Relaxed surfaces of Ba3Bi2O6 (I4/mmm)

Miller indices refer to the conventional cell with roughly a = 4.6 Å, c = 20.6 Å. A slab's termination, or an adsorbate's site, needn't be the most stable one. Unless it was free, the lattice is the bulk crystal's, which may come from another functional.

A (101) slab with O added as an adsorbate (Ba12Bi8O25), relaxed in RPBE with the first 26 atoms held:
45
Lattice="9.3501 0 0 -2.3375 10.6575 0 0 0 24.084" pbc="T T F"
Bi 2.338 2.571 6.86
Bi 7.013 2.571 6.86
O 0 2.141 7.111
O 4.675 2.141 7.111
O 2.338 4.508 7.641
O 7.013 4.508 7.641
Ba 2.338 6.946 8
Ba 7.013 6.946 8
O 0 8.676 8.129
O 4.675 8.676 8.129
Ba 0 0.014 8.581
Ba 4.675 0.014 8.581
O 2.338 1.865 8.931
O 7.013 1.865 8.931
Ba 0 3.666 9.336
Ba 4.675 3.666 9.336
O 0 6.125 9.888
O 4.675 6.125 9.888
Bi 0 8.2 10.355
Bi 4.675 8.2 10.355
O 2.338 8.28 10.373
O 7.013 8.28 10.373
O 0 1.352 11.211
Bi 2.338 1.432 11.229
O 4.675 1.352 11.211
Bi 7.013 1.432 11.229
O 7.015 3.521 11.393
O 2.336 3.462 11.603
Ba 7.05 5.881 12.209
Ba 2.38 5.897 12.27
O -0.076 8.323 13.055
O 4.6 8.289 13.085
Ba 2.345 9.597 13.2
Ba 6.937 9.598 13.191
O 7.022 1.297 13.49
O -0.013 5.3 13.612
O 4.723 5.28 13.62
O 2.343 1.019 13.657
Ba 4.667 2.748 13.671
Ba 0.041 2.763 13.668
O 2.231 7.336 14.5
O 6.909 7.351 14.523
O 2.349 2.087 14.718
Bi 4.765 7.026 14.815
Bi 0.063 7.064 14.789

A (101) slab with O added as an adsorbate (Ba12Bi8O25), relaxed in RPBE with the first 26 atoms held:
45
Lattice="9.3501 0 0 -2.3375 10.6575 0 0 0 24.084" pbc="T T F"
Bi 2.338 2.571 6.86
Bi 7.013 2.571 6.86
O 0 2.141 7.111
O 4.675 2.141 7.111
O 2.338 4.508 7.641
O 7.013 4.508 7.641
Ba 2.338 6.946 8
Ba 7.013 6.946 8
O 0 8.676 8.129
O 4.675 8.676 8.129
Ba 0 0.014 8.581
Ba 4.675 0.014 8.581
O 2.338 1.865 8.931
O 7.013 1.865 8.931
Ba 0 3.666 9.336
Ba 4.675 3.666 9.336
O 0 6.125 9.888
O 4.675 6.125 9.888
Bi 0 8.2 10.355
Bi 4.675 8.2 10.355
O 2.338 8.28 10.373
O 7.013 8.28 10.373
O 0 1.352 11.211
Bi 2.338 1.432 11.229
O 4.675 1.352 11.211
Bi 7.013 1.432 11.229
O 2.332 3.532 11.416
O 7.017 3.519 11.414
Ba 2.344 5.878 12.195
Ba 7.007 5.868 12.158
O -0.025 8.296 13.128
O 4.689 8.263 13.111
Ba 7.002 9.614 13.111
Ba 2.34 9.603 13.308
O 7.037 1.34 13.493
O 2.319 1.359 13.49
Ba -0.003 2.736 13.574
Ba 4.681 2.714 13.575
O -0.045 5.278 13.614
O 4.718 5.25 13.615
O 7.006 7.294 14.526
O 2.333 7.156 14.575
Bi -0.13 7.023 14.829
Bi 4.794 7.006 14.828
O 2.368 8.353 15.494

A (101) slab with O added as an adsorbate (Ba12Bi8O25), relaxed in RPBE with the first 26 atoms held:
45
Lattice="9.3501 0 0 -2.3375 10.6575 0 0 0 24.084" pbc="T T F"
Bi 2.338 2.571 6.86
Bi 7.013 2.571 6.86
O 0 2.141 7.111
O 4.675 2.141 7.111
O 2.338 4.508 7.641
O 7.013 4.508 7.641
Ba 2.338 6.946 8
Ba 7.013 6.946 8
O 0 8.676 8.129
O 4.675 8.676 8.129
Ba 0 0.014 8.581
Ba 4.675 0.014 8.581
O 2.338 1.865 8.931
O 7.013 1.865 8.931
Ba 0 3.666 9.336
Ba 4.675 3.666 9.336
O 0 6.125 9.888
O 4.675 6.125 9.888
Bi 0 8.2 10.355
Bi 4.675 8.2 10.355
O 2.338 8.28 10.373
O 7.013 8.28 10.373
O 0 1.352 11.211
Bi 2.338 1.432 11.229
O 4.675 1.352 11.211
Bi 7.013 1.432 11.229
O 2.296 3.543 11.331
O 7.058 3.513 11.534
Ba 2.317 5.877 12.187
Ba 6.969 5.928 12.261
O 0.056 8.718 12.844
O 4.802 8.208 13.207
Ba 2.496 9.6 13.291
Ba 7.01 9.635 13.412
O 7.008 1.185 13.509
O 2.29 1.552 13.495
Ba -0.015 2.789 13.486
Ba 4.659 2.691 13.577
O 4.657 5.201 13.633
O 0.033 5.397 13.609
O 0.129 8.923 14.346
O 2.425 7.205 14.549
O 7.223 7.192 14.62
Bi 4.534 6.904 14.872
Bi -0.097 6.826 15.15

A (101) slab with CO added as an adsorbate (Ba12Bi8CO25), relaxed in RPBE with the first 26 atoms held:
46
Lattice="9.3501 0 0 -2.3375 10.6575 0 0 0 24.084" pbc="T T F"
Bi 2.338 2.571 6.86
Bi 7.013 2.571 6.86
O 0 2.141 7.111
O 4.675 2.141 7.111
O 2.338 4.508 7.641
O 7.013 4.508 7.641
Ba 2.338 6.946 8
Ba 7.013 6.946 8
O 0 8.676 8.129
O 4.675 8.676 8.129
Ba 0 0.014 8.581
Ba 4.675 0.014 8.581
O 2.338 1.865 8.931
O 7.013 1.865 8.931
Ba 0 3.666 9.336
Ba 4.675 3.666 9.336
O 0 6.125 9.888
O 4.675 6.125 9.888
Bi 0 8.2 10.355
Bi 4.675 8.2 10.355
O 2.338 8.28 10.373
O 7.013 8.28 10.373
O 0 1.352 11.211
Bi 2.338 1.432 11.229
O 4.675 1.352 11.211
Bi 7.013 1.432 11.229
O 2.306 3.484 11.4
O 7.025 3.504 11.534
Ba 7.049 5.934 12.216
Ba 2.366 5.852 12.257
O -0.09 8.276 13.073
O 4.596 8.239 13.158
Ba 2.348 9.534 13.332
Ba 6.901 9.564 13.389
O 7.045 1.243 13.503
O 4.7 5.213 13.631
O -0.03 5.252 13.636
O 2.436 1.662 13.713
Ba -0.149 2.746 13.668
Ba 4.896 2.718 13.717
O 2.227 7.236 14.521
O 6.891 7.228 14.558
C 2.534 0.783 14.769
Bi 0.051 7.018 14.818
Bi 4.739 6.936 14.857
O 1.411 0.391 15.218

A (101) slab with CO added as an adsorbate (Ba12Bi8CO25), relaxed in RPBE with the first 26 atoms held:
46
Lattice="9.3501 0 0 -2.3375 10.6575 0 0 0 24.084" pbc="T T F"
Bi 2.338 2.571 6.86
Bi 7.013 2.571 6.86
O 0 2.141 7.111
O 4.675 2.141 7.111
O 2.338 4.508 7.641
O 7.013 4.508 7.641
Ba 2.338 6.946 8
Ba 7.013 6.946 8
O 0 8.676 8.129
O 4.675 8.676 8.129
Ba 0 0.014 8.581
Ba 4.675 0.014 8.581
O 2.338 1.865 8.931
O 7.013 1.865 8.931
Ba 0 3.666 9.336
Ba 4.675 3.666 9.336
O 0 6.125 9.888
O 4.675 6.125 9.888
Bi 0 8.2 10.355
Bi 4.675 8.2 10.355
O 2.338 8.28 10.373
O 7.013 8.28 10.373
O 0 1.352 11.211
Bi 2.338 1.432 11.229
O 4.675 1.352 11.211
Bi 7.013 1.432 11.229
O 6.942 3.522 11.431
O 2.375 3.433 11.718
Ba 7.077 5.919 12.208
Ba 2.356 5.914 12.313
O -0.078 8.227 13.037
O 4.552 8.332 13.14
Ba 6.926 9.577 13.174
Ba 2.279 9.608 13.391
O 7.07 1.359 13.493
Ba 4.908 2.823 13.625
O 4.725 5.319 13.625
O 1.881 0.863 13.695
O -0.049 5.256 13.662
Ba -0.097 2.74 13.806
O 6.9 7.333 14.515
O 2.2 7.284 14.554
Bi 0.027 7.028 14.826
Bi 4.761 7.046 14.843
C 2.27 1.298 14.925
O 3.505 1.096 15.198

A (101) slab with CO added as an adsorbate (Ba12Bi8CO25), relaxed in r2SCAN with the first 14 atoms held:
46
Lattice="9.1372 0 0 -2.2843 10.4415 0 0 0 23.8895" pbc="T T F"
Bi 2.291 2.497 6.828
Bi 6.86 2.495 6.829
O -0.006 2.116 7.089
O 4.562 2.114 7.089
O 2.293 4.395 7.616
O 6.858 4.394 7.616
Ba 2.293 6.813 7.95
Ba 6.857 6.811 7.95
O 0.006 8.54 8.075
O 4.575 8.533 8.074
Ba 2.278 10.425 8.526
Ba 6.851 10.425 8.523
O 2.284 1.843 8.879
O 6.853 1.843 8.879
Ba 0.072 3.662 9.311
Ba 4.529 3.622 9.4
O -0.211 6.158 9.832
O 4.721 6.177 9.903
O 2.276 7.942 10.239
Bi -0.017 8.185 10.235
Bi 4.548 8.22 10.252
O 6.842 8.329 10.328
O 4.574 1.088 10.97
Bi 6.884 1.399 11.107
O -0.04 1.642 11.084
Bi 2.31 1.303 11.211
O 2.509 3.362 11.451
O 6.482 3.351 11.513
Ba 2.343 5.865 12.045
Ba 6.809 5.858 12.041
O 4.477 8.059 12.771
O -0.142 8.084 12.86
Ba 2.121 9.428 13.033
Ba 6.798 9.44 13.038
O -0.004 5.221 13.329
O 2.376 1.144 13.375
Ba 4.534 2.795 13.536
O 4.493 5.242 13.531
Ba 0.274 2.791 13.581
C 7.101 1.264 14.173
O 6.051 0.524 14.287
O 2.15 7.154 14.305
O 6.726 7.208 14.304
Bi -0.011 6.876 14.581
Bi 4.555 7.001 14.613
O 7.08 2.416 14.734
